Cubic Cr3AuN from first principles

This crystal was built from Ti3AuN (Pm-3m; itself a constructed crystal) by replacing Ti by Cr.

The geometry is from r2SCAN (VASP, 520 eV cutoff) under symmetry constraints. Single-point runs followed with the hybrid HSE06 (VASP). Values from PBEsol (VASP) and the machine-learned potential MACE-MPA-0 follow a separate relaxation.

Computing times, on virtual CPUs of a shared Intel Xeon server
Method | k-points | One run
r2SCAN (VASP) | 9×9×9 | not given
PBEsol (VASP) | 9×9×9 | not given
v2-sregTM (VASP) | 9×9×9 | not given
r2SCAN+SOC (VASP) | 9×9×9 | not given
revTPSS (VASP) | 9×9×9 | not given
HSE06 (VASP) | 8×8×8 | not given
MACE-MPA-0 | n/a | under 1 s on 1 CPU
PBEsol+DMFT (w2dynamics) | 16×16×16 | 5.3 min on 8 CPUs
One run is the wall time to compute the 5-atom cell from scratch, at fixed geometry with those k-points, plus any analysis of its bands, orbitals and charges, which differs between methods. HSE06 (VASP) takes its exact exchange from every second k-point along each axis. DMFT's k-points and times are for primitive cells, which can have fewer atoms, and one run covers its bands and all the iterations of its loop.

r2SCAN tends to overstate a metal's moments. HSE06 tends to make a metal's bands too wide and its moments too large, so a GGA is often nearer to measurement. The density of states is a broadened average over interpolated bands, and can be 20% or more from the value at the Fermi level itself. The spins were started parallel, and another order may lie lower.

{"space_group": "Pm-3m (No. 221)", "abc_angstrom": [4.086, 4.086, 4.086], "angles": [90, 90, 90], "sites": [["N", "1b", 0.5, 0.5, 0.5], ["Cr", "3c", 0, 0.5, 0.5], ["Au", "1a", 0, 0, 0]]}

At 0 K, PBEsol finds it unstable, with imaginary vibration at the zone centre (down to 53i cm⁻¹).

Property | r2SCAN | HSE06 | PBEsol | MACE-MPA-0
Formation energy (eV/atom) | −0.171 | n/a | −0.231 | −0.184
Spin moment per atom (μB) | 2.08 | 2.32 | 0.16 | n/a
Volume per atom (Å³) | 13.64 | n/a | 11.17 | 11.60
Bulk modulus (GPa) | 116 | n/a | 272 | 152
Density of states at E_F (states/eV per atom) | 0.79 | 0.26 | 1.35 | n/a
Shear modulus (GPa) | 58 | n/a | 140 | 82
Debye temperature from elasticity (K) | 354 | n/a | 532 | 408
Highest phonon at Γ (cm⁻¹) | n/a | n/a | 647 | 340

It has no band gap in r2SCAN, and the states at the Fermi level are mainly Cr d. It has none in HSE06 either. Dynamical mean-field theory (PBEsol+DMFT in w2dynamics; U = 5.7 eV and J = 0.7 eV on Cr d; a static U of 6 eV on N p) describes the paramagnet at 600 K. Such results depend on U and J, and some true Mott insulators stay metals. The paramagnet is a bad metal, in which d electrons of Cr scatter too strongly to form quasiparticles, so it has no mass enhancement. It has unscreened d moments of up to 3.9 μB.